Relaxed crystal structures

Zr5Sb3 (P63/mcm), no spin, relaxed in r2SCAN:
{"group": "P6_3/mcm", "cell": {"a": 8.489, "c": 5.792}, "sites": [["Zr", "4d", "1/3", "2/3", 0], ["Zr", "6g", 0.2549, 0, 0.25], ["Sb", "6g", 0.6136, 0, 0.25]]}

Hf2Zr3Sb3 (P63/mcm), relaxed in r2SCAN:
{"group": "P6_3/mcm", "cell": {"a": 8.466, "c": 5.728}, "sites": [["Hf", "4d", "1/3", "2/3", 0], ["Zr", "6g", 0.2555, 0, 0.25], ["Sb", "6g", 0.6124, 0, 0.25]]}

Zr5Bi3 (P63/mcm), relaxed in r2SCAN:
{"group": "P6_3/mcm", "cell": {"a": 8.69, "c": 5.863}, "sites": [["Zr", "4d", "1/3", "2/3", 0], ["Zr", "6g", 0.2552, 0, 0.25], ["Bi", "6g", 0.6148, 0, 0.25]]}

Zr3Ti2Bi3 (P63/mcm), relaxed in r2SCAN:
{"group": "P6_3/mcm", "cell": {"a": 8.491, "c": 5.683}, "sites": [["Ti", "4d", "1/3", "2/3", 0], ["Zr", "6g", 0.2438, 0, 0.25], ["Bi", "6g", 0.6046, 0, 0.25]]}

Zr3Nb2Bi3 (P63/mcm), relaxed in r2SCAN:
{"group": "P6_3/mcm", "cell": {"a": 8.536, "c": 5.734}, "sites": [["Nb", "4d", "1/3", "2/3", 0], ["Zr", "6g", 0.2553, 0, 0.25], ["Bi", "6g", 0.6122, 0, 0.25]]}

Sc2Zr3Sb3 (P63/mcm), relaxed in r2SCAN:
{"group": "P6_3/mcm", "cell": {"a": 8.452, "c": 5.778}, "sites": [["Sc", "4d", "1/3", "2/3", 0], ["Zr", "6g", 0.2463, 0, 0.25], ["Sb", "6g", 0.6089, 0, 0.25]]}

Zr5Te3 (P63/mcm), relaxed in r2SCAN:
{"group": "P6_3/mcm", "cell": {"a": 8.509, "c": 5.751}, "sites": [["Zr", "4d", "1/3", "2/3", 0], ["Zr", "6g", 0.2623, 0, 0.25], ["Te", "6g", 0.6175, 0, 0.25]]}

Hf2Zr3Sn3 (P63/mcm), relaxed in r2SCAN:
{"group": "P6_3/mcm", "cell": {"a": 8.472, "c": 5.76}, "sites": [["Hf", "4d", "1/3", "2/3", 0], ["Zr", "6g", 0.2481, 0, 0.25], ["Sn", "6g", 0.6072, 0, 0.25]]}
